ZrCu2SiGe (Cmcm)

This crystal was derived from ZrCu2Si2 (I4/mmm; itself a constructed crystal) by replacing 50% of the Si by Ge in an ordered pattern.

Structure relaxed by r2SCAN in our DFT code. Relaxed separately: the hybrid HSE06 (our DFT code) and PBEsol (our DFT code).

Computing times, on virtual CPUs of a shared AMD EPYC server
Method | k-points | One run
r2SCAN (our DFT code) | 7×6×7 | 1.7 min on 1 CPU
r2SCAN (GPAW) | 7×6×7 | not given
PBEsol (our DFT code) | 7×6×7 | 48 s on 1 CPU
r2SCAN+SOC (our DFT code) | 7×6×7 | 1.8 min on 4 CPUs
TM (VASP) | 7×6×7 | not given
HSE06 (our DFT code) | 7×6×7 | 92 s on 8 CPUs
One run is the wall time to compute the 10-atom cell from scratch, at fixed geometry with those k-points, plus any analysis of its bands, orbitals and charges, which differs between methods.

HSE06 tends to make a metal's bands too wide and its moments too large, so a GGA is often nearer to measurement. The density of states is a broadened average over interpolated bands, and can be 20% or more from the value at the Fermi level itself.

The crystal is orthorhombic (Cmcm). Its primitive cell in extended XYZ format, in Å:
10
Lattice="3.79 3.79 0 3.7793 -3.7793 0 -1.895 -1.895 -5.1737" pbc="T T T"
Ge 1.89 -1.89 -1.149
Ge 0 0 -4.024
Si 1.895 1.895 -1.188
Si 3.785 0.005 -3.985
Cu 5.648 -0.021 -2.587
Cu 1.921 0.032 -2.587
Cu 3.811 -1.858 -2.587
Cu 3.759 1.869 -2.587
Zr 0 0 -0.006
Zr 1.89 -1.89 -5.168

Property | Method and value
Formation energy (eV/atom) | r2SCAN gives −0.409, HSE06 gives −0.418, PBEsol gives −0.449
Volume per atom (Å³) | r2SCAN gives 14.82, HSE06 gives 14.91, PBEsol gives 14.57
Bulk modulus (GPa) | HSE06 gives 139, PBEsol gives 148
Density of states within 0.4 eV of E_F (states/eV per atom) | r2SCAN gives 0.27, HSE06 gives 0.23, PBEsol gives 0.28
Shear modulus (GPa) | HSE06 gives 56, PBEsol gives 59
Debye temperature from elasticity (K) | HSE06 gives 382, PBEsol gives 388

It has no band gap in r2SCAN. It has none in HSE06 either.

At 0 K, r2SCAN finds no imaginary vibration at the zone centre. Its r2SCAN energy of mixing from ZrCu2Si2 and ZrCu2Ge2 in the I4/mmm structure is +5 meV/atom.